Relaxed structures from a DFT study of the gas-phase abstraction WBr5 + CH3 → WBr4 + CH3Br

They can include metastable forms and fragments. Learned potentials proposed many of the starting structures.

A free molecule (4 Br and 1 W atoms, triplet), relaxed in ωB97X-D3(BJ):
5
pbc="F F F"
W 0.001 0 0
Br 1.998 -1.118 0.646
Br -1.716 -0.468 1.577
Br -0.675 -0.76 -2.149
Br 0.392 2.345 -0.074

A free molecule (4 Br and 1 W atoms, singlet), relaxed in ωB97X-D3(BJ):
5
pbc="F F F"
W 0 0 0
Br 1.97 -1.161 0.643
Br -1.691 -0.446 1.607
Br -0.637 -0.74 -2.166
Br 0.358 2.347 -0.084

The products' complex (5 Br, 1 C, 3 H and 1 W atoms, triplet), relaxed in ωB97X-D3(BJ):
10
pbc="F F F"
W -0.444 0.987 1.217
Br -1.024 -1.11 -0.391
Br 1.48 -0.292 1.879
Br -0.251 2.255 -0.816
Br -2.619 0.425 2.075
Br -0.038 2.843 2.71
C 0.53 -1.259 -1.527
H 1.391 -1.438 -0.874
H 0.351 -2.099 -2.206
H 0.625 -0.311 -2.068
